Relaxed structures from a DFT study of Hg on Zn's site at the I2 stacking fault on (0001) in ZnO (P63mc)

They can include metastable forms and reference structures, such as a clean host or a free molecule. Learned potentials proposed many of the starting structures, and made any amorphous part.

A guest at one site (HgO120Zn119), relaxed in r2SCAN:
240
Lattice="9.7068 -5.6042 0 0 11.2085 0 -1.6178 -0.934 26.0828" pbc="T T T"
O 8.085 -2.799 1.95
O -0.005 -0.003 1.946
O 6.476 -0.003 1.945
O 8.093 2.805 1.95
O 3.236 5.609 1.945
O 6.477 5.605 1.95
O 1.619 8.4 1.95
O 4.852 -2.809 1.95
O 3.236 -0.001 1.963
O 1.618 2.801 1.963
O 4.853 2.801 1.963
O -0.005 5.605 1.95
Zn 6.471 -3.737 2.584
Zn 1.609 -0.941 2.57
Zn 4.862 -0.941 2.57
Zn 8.089 -0.935 2.59
Zn -0.009 1.863 2.57
Zn 3.236 1.867 2.591
Zn 6.481 1.863 2.57
Zn 1.617 4.68 2.57
Zn 4.854 4.68 2.57
Zn 8.089 4.669 2.59
Zn 0 7.472 2.584
Zn 3.236 7.472 2.59
O 1.599 -0.945 4.542
O 4.873 -0.945 4.542
O -0.019 1.856 4.542
O 6.49 1.856 4.542
O 1.619 4.692 4.542
O 4.853 4.692 4.542
O 6.472 -3.737 4.557
O 8.092 -0.936 4.565
O 3.236 1.867 4.58
O 8.086 4.668 4.565
O 0 7.472 4.557
O 3.236 7.475 4.565
Zn 3.236 -0.031 5.136
Zn 1.592 2.817 5.136
Zn 4.88 2.817 5.137
Zn 4.857 -2.805 5.194
Zn 8.086 -2.804 5.194
Zn -0.001 -0.002 5.196
Zn 6.473 -0.002 5.196
Zn 8.093 2.8 5.194
Zn 0 5.608 5.194
Zn 3.236 5.606 5.196
Zn 6.472 5.608 5.194
Zn 1.615 8.403 5.194
O 3.236 -0.233 7.087
O 1.416 2.918 7.087
O 5.055 2.918 7.087
O 4.86 -2.841 7.17
O 8.053 -2.789 7.17
O 0.008 0.004 7.178
O 6.463 0.004 7.178
O 8.125 2.816 7.17
O -0.03 5.628 7.17
O 3.236 5.594 7.178
O 6.502 5.628 7.17
O 1.612 8.367 7.17
Zn 6.471 -3.737 7.822
Zn 1.588 -0.984 7.814
Zn 4.883 -0.984 7.814
Zn 8.085 -0.933 7.805
Zn -0.057 1.866 7.814
Hg 3.235 1.867 7.827
Zn 6.529 1.866 7.814
Zn 1.59 4.72 7.814
Zn 4.881 4.72 7.814
Zn 8.093 4.672 7.805
Zn 0 7.472 7.822
Zn 3.236 7.467 7.805
O 6.472 -3.737 9.798
O 1.621 -0.941 9.792
O 4.852 -0.941 9.792
O 8.083 -0.931 9.786
O -0.004 1.873 9.792
O 6.476 1.873 9.792
O 1.611 4.671 9.792
O 4.861 4.671 9.792
O 8.096 4.673 9.786
O 0.001 7.472 9.798
O 3.236 7.464 9.786
O 3.236 1.867 10.059
Zn 4.85 -2.812 10.428
Zn 8.083 -2.795 10.428
Zn 0.007 0.003 10.421
Zn 6.465 0.003 10.422
Zn 8.096 2.81 10.428
Zn -0.01 5.605 10.428
Zn 3.236 5.596 10.422
Zn 6.482 5.605 10.428
Zn 1.622 8.396 10.428
Zn 3.236 -0.047 10.481
Zn 1.578 2.825 10.481
Zn 4.894 2.825 10.481
O 4.852 -2.811 12.407
O 8.083 -2.797 12.407
O 0.006 0.003 12.403
O 6.465 0.003 12.403
O 8.096 2.807 12.407
O -0.008 5.606 12.407
O 3.236 5.597 12.403
O 6.48 5.606 12.407
O 1.62 8.397 12.407
O 3.236 -0.025 12.458
O 1.597 2.813 12.458
O 4.874 2.813 12.458
Zn 8.097 -4.665 13.038
Zn 6.463 -1.865 13.038
Zn 8.082 0.939 13.038
Zn 1.617 6.528 13.038
Zn 4.855 6.528 13.038
Zn 0.009 9.343 13.038
Zn 3.236 -1.893 13.064
Zn 1.621 0.935 13.053
Zn 4.851 0.935 13.053
Zn -0.021 3.748 13.064
Zn 3.236 3.732 13.053
Zn 6.493 3.748 13.064
O 8.092 -4.668 15.018
O 3.236 -1.88 15.039
O 6.468 -1.868 15.018
O 1.617 0.933 15.034
O 4.855 0.933 15.034
O 8.087 0.936 15.019
O -0.009 3.741 15.039
O 3.236 3.737 15.034
O 6.481 3.741 15.039
O 1.617 6.534 15.018
O 4.855 6.534 15.019
O 0.004 9.341 15.018
Zn 6.472 -3.737 15.647
Zn 0 7.472 15.647
Zn 1.62 -0.936 15.657
Zn 4.852 -0.936 15.657
Zn 8.079 -0.929 15.657
Zn 0 1.87 15.657
Zn 3.236 1.867 15.658
Zn 6.472 1.87 15.657
Zn 1.616 4.669 15.657
Zn 4.856 4.668 15.657
Zn 8.1 4.676 15.657
Zn 3.236 7.459 15.657
O 6.472 -3.737 17.623
O 1.618 -0.935 17.631
O 4.853 -0.936 17.631
O 8.086 -0.933 17.631
O 0 1.868 17.631
O 3.236 1.867 17.632
O 6.472 1.868 17.631
O 1.617 4.67 17.631
O 4.854 4.67 17.631
O 8.092 4.671 17.63
O 0 7.472 17.623
O 3.236 7.468 17.631
Zn 8.089 -4.669 18.257
Zn 3.236 -1.871 18.255
Zn 6.47 -1.87 18.257
Zn 1.617 0.933 18.257
Zn 4.854 0.933 18.257
Zn 8.09 0.935 18.257
Zn -0.002 3.736 18.255
Zn 3.236 3.736 18.257
Zn 6.474 3.737 18.256
Zn 1.616 6.537 18.257
Zn 4.856 6.538 18.257
Zn 0.001 9.338 18.257
O 8.09 -4.67 20.231
O 3.235 -1.869 20.23
O 6.471 -1.869 20.232
O 1.618 0.933 20.232
O 4.853 0.933 20.231
O 8.09 0.934 20.23
O 0 3.735 20.23
O 3.236 3.735 20.231
O 6.473 3.736 20.231
O 1.617 6.537 20.232
O 4.854 6.538 20.23
O 0.001 9.34 20.231
Zn 6.472 -3.737 20.859
Zn 1.619 -0.934 20.859
Zn 4.853 -0.935 20.858
Zn 8.09 -0.935 20.857
Zn 0.001 1.868 20.859
Zn 3.236 1.867 20.859
Zn 6.471 1.868 20.856
Zn 1.618 4.669 20.858
Zn 4.854 4.669 20.856
Zn 8.09 4.67 20.858
Zn 0 7.472 20.859
Zn 3.236 7.472 20.857
O 6.472 -3.738 22.832
O 1.618 -0.934 22.834
O 4.852 -0.934 22.833
O 8.09 -0.935 22.831
O 0.001 1.867 22.834
O 3.235 1.867 22.834
O 6.471 1.866 22.831
O 1.618 4.668 22.833
O 4.852 4.669 22.831
O 8.09 4.67 22.833
O 0 7.473 22.832
O 3.236 7.473 22.831
Zn 8.09 -4.67 23.462
Zn 3.235 -1.869 23.461
Zn 6.472 -1.869 23.455
Zn 1.618 0.933 23.464
Zn 4.853 0.934 23.461
Zn 8.089 0.933 23.457
Zn 0 3.735 23.461
Zn 3.236 3.735 23.461
Zn 6.471 3.735 23.455
Zn 1.618 6.538 23.455
Zn 4.853 6.537 23.457
Zn 0.001 9.34 23.462
O 8.09 -4.669 25.436
O 3.234 -1.869 25.436
O 6.472 -1.869 25.428
O 1.618 0.933 25.44
O 4.853 0.935 25.436
O 8.089 0.933 25.431
O -0.001 3.734 25.436
O 3.237 3.734 25.436
O 6.471 3.735 25.428
O 1.618 6.538 25.428
O 4.854 6.538 25.431
O 0.002 9.34 25.436
Zn 6.469 -3.735 26.059
Zn 1.618 -0.935 26.068
Zn 4.856 -0.936 26.055
Zn 8.087 -0.934 26.06
Zn 0 1.867 26.068
Zn 3.236 1.867 26.068
Zn 6.473 1.869 26.059
Zn 1.618 4.672 26.055
Zn 4.856 4.67 26.059
Zn 8.087 4.668 26.056
Zn 0.001 7.469 26.059
Zn 3.235 7.469 26.06

A guest at one site (HgO120Zn119), relaxed in r2SCAN:
240
Lattice="9.7068 -5.6042 0 0 11.2085 0 -1.6178 -0.934 26.0828" pbc="T T T"
Zn 8.083 -2.796 -0.001
Zn 3.235 -0.05 0.049
Zn 9.698 0.002 -0.001
Zn 1.574 2.827 0.049
Zn 4.896 2.827 0.049
Zn 8.094 2.808 -0.001
Zn 6.478 5.606 -0.001
Zn 1.619 8.399 -0.001
Zn 4.85 8.399 -0.001
O 4.854 -2.805 1.974
O 8.086 -2.802 1.973
O -0.001 -0.001 1.973
O 3.235 -0.024 2.021
O 6.472 -0.001 1.973
O 1.597 2.814 2.021
O 4.873 2.814 2.021
O 8.091 2.803 1.974
O -0.002 5.606 1.973
O 3.235 5.605 1.973
O 6.472 5.606 1.974
O 1.617 8.404 1.974
Zn 6.471 -3.736 2.605
Zn 1.605 -0.942 2.621
Zn 4.865 -0.942 2.621
Zn 8.09 -0.935 2.605
Zn -0.013 1.861 2.621
Zn 3.235 1.868 2.585
Zn 6.484 1.861 2.621
Zn 1.616 4.684 2.621
Zn 4.854 4.684 2.621
Zn 8.087 4.669 2.605
Zn 0 7.472 2.605
Zn 3.235 7.473 2.605
O 6.471 -3.737 4.58
O 1.612 -0.938 4.593
O 4.859 -0.938 4.593
O 8.09 -0.935 4.58
O -0.006 1.865 4.593
O 3.236 1.868 4.573
O 6.477 1.865 4.593
O 1.618 4.676 4.593
O 4.854 4.676 4.593
O 8.089 4.669 4.58
O 0 7.472 4.58
O 3.236 7.472 4.58
Zn 4.853 -2.806 5.215
Zn 8.086 -2.801 5.215
Zn -0.003 -0.002 5.219
Zn 3.236 0.002 5.203
Zn 6.474 -0.002 5.219
Zn 1.62 2.8 5.203
Zn 4.851 2.8 5.203
Zn 8.092 2.804 5.215
Zn -0.003 5.605 5.215
Zn 3.236 5.607 5.219
Zn 6.475 5.606 5.215
Zn 1.618 8.402 5.215
O 4.853 -2.804 7.188
O 8.088 -2.802 7.188
O -0.001 -0.001 7.191
O 3.236 -0.001 7.181
O 6.472 -0.001 7.191
O 1.618 2.801 7.181
O 4.853 2.801 7.181
O 8.091 2.803 7.188
O -0.001 5.604 7.188
O 3.236 5.605 7.191
O 6.473 5.604 7.188
O 1.618 8.404 7.188
Zn 6.471 -3.737 7.817
Zn 1.62 -0.934 7.813
Zn 4.851 -0.934 7.812
Zn 8.089 -0.935 7.818
Zn 0.002 1.869 7.813
Zn 3.235 1.867 7.809
Zn 6.47 1.869 7.811
Zn 1.617 4.667 7.812
Zn 4.855 4.668 7.811
Zn 8.089 4.67 7.819
Zn 0 7.472 7.817
Zn 3.236 7.472 7.818
O 6.471 -3.736 9.79
O 1.619 -0.934 9.788
O 4.852 -0.934 9.787
O 8.089 -0.935 9.791
O 0.001 1.868 9.788
O 3.236 1.867 9.785
O 6.472 1.869 9.786
O 1.618 4.668 9.787
O 4.855 4.669 9.786
O 8.09 4.67 9.792
O 0.001 7.471 9.79
O 3.236 7.472 9.791
Zn 4.853 -2.801 10.417
Zn 8.09 -2.803 10.418
Zn 0.002 0 10.419
Zn 3.235 0.001 10.418
Zn 6.47 0.001 10.415
Zn 1.619 2.801 10.418
Zn 4.853 2.801 10.415
Zn 8.089 2.801 10.417
Zn 0.001 5.603 10.417
Zn 3.236 5.602 10.415
Zn 6.471 5.604 10.417
Zn 1.618 8.407 10.418
O 4.852 -2.801 12.396
O 8.09 -2.803 12.396
O 0.001 0 12.399
O 3.235 0.001 12.398
O 6.47 0.001 12.395
O 1.618 2.801 12.398
O 4.853 2.802 12.394
O 8.09 2.802 12.396
O 0 5.602 12.396
O 3.236 5.602 12.395
O 6.472 5.605 12.396
O 1.618 8.407 12.396
Zn 8.089 -4.67 13.028
Zn 3.234 -1.867 13.028
Zn 6.471 -1.868 13.022
Zn 1.618 0.934 13.031
Zn 4.853 0.935 13.027
Zn 8.089 0.933 13.024
Zn 0 3.735 13.028
Zn 3.236 3.735 13.027
Zn 6.471 3.736 13.022
Zn 1.618 6.538 13.022
Zn 4.853 6.539 13.024
Zn 0 9.34 13.028
O 8.089 -4.668 15.008
O 3.233 -1.868 15.008
O 6.471 -1.868 15
O 1.618 0.934 15.012
O 4.852 0.936 15.007
O 8.089 0.934 15.003
O -0.001 3.735 15.008
O 3.237 3.735 15.007
O 6.47 3.736 15
O 1.618 6.539 15
O 4.853 6.539 15.003
O 0.001 9.341 15.008
Zn 6.469 -3.734 15.632
Zn 1.617 -0.933 15.641
Zn 4.855 -0.934 15.628
Zn 8.086 -0.933 15.632
Zn 0 1.868 15.64
Zn 3.235 1.868 15.64
Zn 6.473 1.87 15.632
Zn 1.618 4.673 15.628
Zn 4.856 4.672 15.632
Zn 8.087 4.669 15.628
Zn 0 7.47 15.632
Zn 3.235 7.47 15.632
O 6.466 -3.731 17.605
O 1.617 -0.933 17.619
O 4.857 -0.936 17.601
O 8.083 -0.931 17.605
O -0.001 1.869 17.618
O 3.235 1.869 17.618
O 6.475 1.873 17.605
O 1.617 4.676 17.601
O 4.858 4.673 17.605
O 8.084 4.668 17.601
O 0 7.467 17.605
O 3.234 7.468 17.605
Zn 8.079 -4.674 18.226
Zn 3.243 -1.873 18.226
Zn 6.471 -1.867 18.245
Zn 1.617 0.935 18.246
Zn 4.862 0.93 18.226
Zn 8.088 0.935 18.24
Zn -0.001 3.747 18.226
Zn 3.236 3.747 18.226
Zn 6.47 3.737 18.245
Zn 1.617 6.54 18.245
Zn 4.853 6.539 18.24
Zn -0.009 9.335 18.226
O 8.069 -4.681 20.198
O 3.254 -1.877 20.198
O 6.473 -1.869 20.22
O 1.617 0.935 20.236
O 4.871 0.923 20.198
O 8.088 0.935 20.212
O 6.467 3.735 20.22
O 0 3.759 20.198
O 3.234 3.759 20.198
O 1.617 6.543 20.22
O 4.852 6.539 20.212
O -0.02 9.331 20.198
Zn 6.466 -3.736 20.849
Zn 1.617 -0.963 20.793
Zn 8.087 -0.929 20.849
Zn -0.027 1.884 20.793
Zn 3.261 1.884 20.793
Zn 6.474 1.868 20.849
Zn 4.853 4.675 20.849
Zn -0.004 7.471 20.849
Zn 3.237 7.471 20.849
Zn 4.855 -0.934 20.851
Zn 1.617 4.674 20.85
Zn 8.086 4.67 20.85
O 1.616 -1.163 22.744
O -0.203 1.985 22.744
O 3.434 1.984 22.744
O 6.433 -3.721 22.825
O 4.845 -0.929 22.832
O 8.057 -0.909 22.825
O 6.505 1.883 22.825
O 1.616 4.663 22.832
O 4.882 4.695 22.825
O 8.094 4.675 22.832
O -0.007 7.435 22.825
O 3.24 7.435 22.825
Zn 8.029 -4.671 23.468
Zn 3.265 -1.916 23.468
Zn 6.466 -1.865 23.461
Hg 1.614 0.937 23.488
Zn 4.909 0.933 23.468
Zn 8.087 0.935 23.476
Zn 6.473 3.739 23.461
Zn -0.029 3.789 23.468
Zn 3.261 3.788 23.468
Zn 1.616 6.535 23.461
Zn 4.851 6.539 23.476
Zn -0.032 9.293 23.468
O 8.083 -4.667 25.446
O 3.235 -1.874 25.446
O 6.466 -1.865 25.443
O 4.858 0.937 25.446
O -0.006 3.739 25.446
O 3.24 3.739 25.446
O 6.475 3.739 25.443
O 1.617 6.534 25.443
O -0.001 9.335 25.446
O 8.088 0.934 25.453
O 4.853 6.538 25.453
O 1.618 0.934 25.723
Zn -1.614 -0.931 26.078
Zn 4.848 -0.931 26.079
Zn 1.617 4.665 26.079

A guest at one site (HgO120Zn119), relaxed in r2SCAN:
240
Lattice="9.7068 -5.6042 0 0 11.2085 0 -1.6178 -0.934 26.0828" pbc="T T T"
Hg 0 0 0.011
Zn 6.471 0 0
Zn 3.236 5.604 0
O 4.858 -2.804 1.967
O 8.089 -2.796 1.97
O 3.241 -0.003 1.97
O 6.471 0 1.977
O 1.618 2.808 1.97
O 4.849 2.8 1.967
O 8.084 2.8 1.97
O 0 5.609 1.967
O 3.236 5.604 1.977
O 6.466 5.601 1.97
O 1.623 8.404 1.97
O 0 0 2.247
Zn 6.476 -3.739 2.602
Zn 4.859 -0.94 2.605
Zn 8.091 -0.926 2.605
Zn 3.231 1.866 2.602
Zn 6.464 1.866 2.605
Zn 1.616 4.678 2.605
Zn 4.848 4.665 2.605
Zn 0 7.478 2.602
Zn 3.244 7.471 2.605
Zn 1.661 -0.959 2.655
Zn 0 1.918 2.655
Zn 8.046 4.645 2.655
O 6.471 -3.735 4.579
O 1.638 -0.945 4.627
O 4.856 -0.934 4.58
O 8.089 -0.931 4.58
O 0 1.892 4.627
O 3.237 1.869 4.579
O 6.47 1.867 4.58
O 1.619 4.673 4.58
O 4.851 4.67 4.58
O 8.069 4.659 4.627
O 0 7.472 4.579
O 3.238 7.471 4.58
Zn 4.853 -2.801 5.212
Zn 8.077 -2.794 5.228
Zn 0 0 5.191
Zn 3.249 0.007 5.228
Zn 6.472 0 5.212
Zn 1.63 2.81 5.228
Zn 4.855 2.803 5.212
Zn 8.088 2.788 5.228
Zn 0 5.603 5.212
Zn 3.236 5.605 5.212
Zn 6.459 5.611 5.228
Zn 1.619 8.392 5.228
O 4.853 -2.802 7.186
O 8.084 -2.799 7.199
O 0 0 7.18
O 3.242 0.003 7.2
O 6.471 0 7.187
O 1.623 2.806 7.199
O 4.854 2.803 7.186
O 8.089 2.796 7.2
O 0 5.604 7.186
O 3.236 5.604 7.187
O 6.466 5.607 7.2
O 1.618 8.4 7.199
Zn 6.468 -3.734 7.825
Zn 1.616 -0.932 7.809
Zn 4.857 -0.936 7.821
Zn 8.089 -0.93 7.821
Zn 0 1.865 7.809
Zn 3.239 1.87 7.825
Zn 6.468 1.867 7.821
Zn 1.618 4.674 7.821
Zn 4.85 4.668 7.821
Zn 8.092 4.672 7.81
Zn 0 7.469 7.825
Zn 3.239 7.471 7.821
O 6.471 -3.736 9.798
O 1.618 -0.934 9.787
O 4.855 -0.935 9.795
O 8.09 -0.932 9.794
O 0.001 1.868 9.787
O 3.237 1.869 9.797
O 6.47 1.868 9.795
O 1.618 4.672 9.795
O 4.852 4.67 9.795
O 8.089 4.67 9.788
O 0 7.471 9.798
O 3.237 7.472 9.794
Zn 4.854 -2.802 10.426
Zn 8.091 -2.803 10.42
Zn 0 0 10.417
Zn 3.235 -0.001 10.42
Zn 6.472 0 10.425
Zn 1.616 2.802 10.42
Zn 4.854 2.803 10.427
Zn 8.089 2.804 10.421
Zn 0 5.604 10.426
Zn 3.236 5.605 10.425
Zn 6.473 5.603 10.421
Zn 1.619 8.409 10.42
O 4.853 -2.803 12.404
O 8.09 -2.803 12.4
O 0 0 12.397
O 3.236 0 12.4
O 6.472 0 12.403
O 1.618 2.802 12.4
O 4.854 2.803 12.405
O 8.089 2.803 12.401
O 0 5.604 12.404
O 3.236 5.605 12.403
O 6.472 5.604 12.401
O 1.617 8.408 12.4
Zn 8.09 -4.671 13.03
Zn 3.235 -1.867 13.03
Zn 6.473 -1.869 13.03
Zn 1.617 0.934 13.029
Zn 4.853 0.933 13.03
Zn 8.089 0.936 13.032
Zn 0 3.735 13.03
Zn 3.235 3.736 13.03
Zn 6.472 3.737 13.033
Zn 1.617 6.54 13.03
Zn 4.855 6.537 13.032
Zn 0 9.341 13.03
O 8.089 -4.672 15.01
O 3.235 -1.867 15.009
O 6.471 -1.87 15.01
O 1.617 0.933 15.009
O 4.854 0.934 15.01
O 8.089 0.936 15.012
O 0.001 3.735 15.009
O 3.236 3.737 15.01
O 6.472 3.737 15.013
O 1.617 6.539 15.01
O 4.855 6.537 15.012
O -0.001 9.341 15.01
Zn 6.473 -3.737 15.64
Zn 1.617 -0.934 15.639
Zn 4.854 -0.935 15.636
Zn 8.089 -0.934 15.634
Zn -0.001 1.868 15.639
Zn 3.236 1.868 15.634
Zn 6.471 1.869 15.64
Zn 1.618 4.671 15.636
Zn 4.854 4.669 15.64
Zn 8.089 4.67 15.643
Zn 0 7.474 15.64
Zn 3.236 7.473 15.634
O 6.473 -3.736 17.615
O 1.617 -0.936 17.614
O 4.853 -0.934 17.61
O 8.089 -0.935 17.607
O -0.002 1.868 17.614
O 3.236 1.868 17.607
O 6.47 1.869 17.615
O 1.618 4.67 17.61
O 4.854 4.668 17.615
O 8.089 4.67 17.619
O 0.001 7.474 17.615
O 3.235 7.473 17.607
Zn 8.089 -4.67 18.247
Zn 3.237 -1.87 18.238
Zn 6.472 -1.866 18.238
Zn 1.62 0.935 18.235
Zn 4.851 0.933 18.238
Zn 8.089 0.932 18.235
Zn -0.001 3.738 18.238
Zn 3.233 3.734 18.238
Zn 6.471 3.736 18.247
Zn 1.62 6.537 18.238
Zn 4.851 6.539 18.235
Zn 0 9.341 18.247
O 8.089 -4.67 20.225
O 3.24 -1.872 20.212
O 6.472 -1.863 20.212
O 1.622 0.937 20.207
O 4.848 0.932 20.212
O 8.089 0.929 20.207
O -0.001 3.742 20.212
O 3.231 3.732 20.212
O 6.472 3.736 20.225
O 1.623 6.537 20.212
O 4.849 6.541 20.207
O 0 9.341 20.225
Zn 6.463 -3.73 20.832
Zn 1.627 -0.929 20.832
Zn 4.853 -0.934 20.846
Zn 0.009 1.874 20.832
Zn 6.47 1.858 20.832
Zn 1.618 4.67 20.846
Zn 4.844 4.675 20.832
Zn 0.001 7.462 20.832
Zn 8.089 -0.935 20.851
Zn 3.236 1.868 20.851
Zn 8.089 4.67 20.853
Zn 3.235 7.473 20.851
O 6.452 -3.726 22.804
O 1.636 -0.922 22.804
O 4.853 -0.934 22.818
O 8.089 -0.938 22.826
O 6.472 1.846 22.804
O 0.019 1.878 22.804
O 3.239 1.87 22.826
O 1.618 4.67 22.818
O 4.835 4.682 22.804
O 8.089 4.67 22.843
O -0.001 7.45 22.804
O 3.233 7.474 22.826
Zn 8.089 -4.64 23.4
Zn 6.445 3.721 23.399
Zn 0.026 9.325 23.4
Zn 3.239 -1.867 23.456
Zn 6.468 -1.865 23.456
Zn 1.62 0.935 23.457
Zn 4.853 0.93 23.456
Zn 8.089 0.931 23.457
Zn 0.003 3.739 23.456
Zn 3.232 3.737 23.456
Zn 1.619 6.534 23.456
Zn 4.851 6.54 23.457
O 8.089 -4.439 25.351
O 3.272 -1.882 25.431
O 6.466 -1.83 25.431
O 1.611 0.93 25.439
O 4.823 0.91 25.431
O 8.089 0.942 25.439
O 6.271 3.621 25.351
O 3.2 3.722 25.431
O 0.006 3.775 25.431
O 1.648 6.514 25.431
O 4.86 6.534 25.439
O 0.2 9.225 25.351
Zn 3.239 -3.738 26.068
Zn 6.441 -3.687 26.074
Zn 1.676 -0.932 26.074
Zn 6.444 1.817 26.074
Zn 0.031 1.917 26.074
Zn 3.233 1.866 26.068
Zn -1.618 4.674 26.068
Zn 4.796 4.672 26.074
Zn 0.027 7.421 26.074
